Relaxed surfaces of BaOs2Si2 (I4/mmm)

Miller indices refer to the conventional cell with roughly a = 4.2 Å, c = 11.4 Å. A slab's termination, or an adsorbate's site, needn't be the most stable one. Unless it was free, the lattice is the bulk crystal's, which may come from another functional.

A (001) slab (6 Ba, 12 Os and 12 Si atoms), relaxed in r2SCAN:
30
Lattice="6.0437 0 0 0 6.0437 0 0 0 32.6252" pbc="T T F"
Ba 0 0 8.138
Si 3.022 0 9.696
Si 0 3.022 9.698
Os 1.52 1.519 10.704
Os 4.524 1.519 10.704
Os 1.52 4.524 10.704
Os 4.524 4.524 10.704
Si 0 0 11.702
Si 3.022 3.022 11.746
Ba 3.022 0 13.495
Ba 0 3.022 13.492
Si 0 0 15.275
Si 3.022 3.022 15.305
Os 1.507 1.511 16.313
Os 4.537 1.511 16.313
Os 1.507 4.533 16.313
Os 4.537 4.533 16.313
Si 3.022 0 17.32
Si 0 3.022 17.35
Ba 0 0 19.133
Ba 3.022 3.022 19.13
Si 3.022 0 20.879
Si 0 3.022 20.923
Os 1.52 1.503 21.922
Os 4.524 1.503 21.922
Os 1.52 4.541 21.922
Os 4.524 4.541 21.922
Si 0 0 22.927
Si 3.022 3.022 22.929
Ba 0 3.022 24.487

A (001) slab (3 Ba, 6 Os and 6 Si atoms), relaxed in r2SCAN with the first 5 atoms held:
15
Lattice="4.2735 0 0 0 4.2735 0 0 0 30.8416" pbc="T T F"
Si 2.137 2.137 13.508
Os 2.137 0 14.529
Os 0 2.137 14.529
Si 0 0 15.55
Ba 2.137 2.137 17.333
Si 0 0 7.97
Os 2.137 0 8.884
Os 0 2.137 8.884
Si 2.137 2.137 9.893
Ba 0 0 11.702
Si 0 0 19.109
Os 2.137 0 20.145
Os 0 2.137 20.145
Si 2.137 2.137 21.221
Ba 0 0 22.759
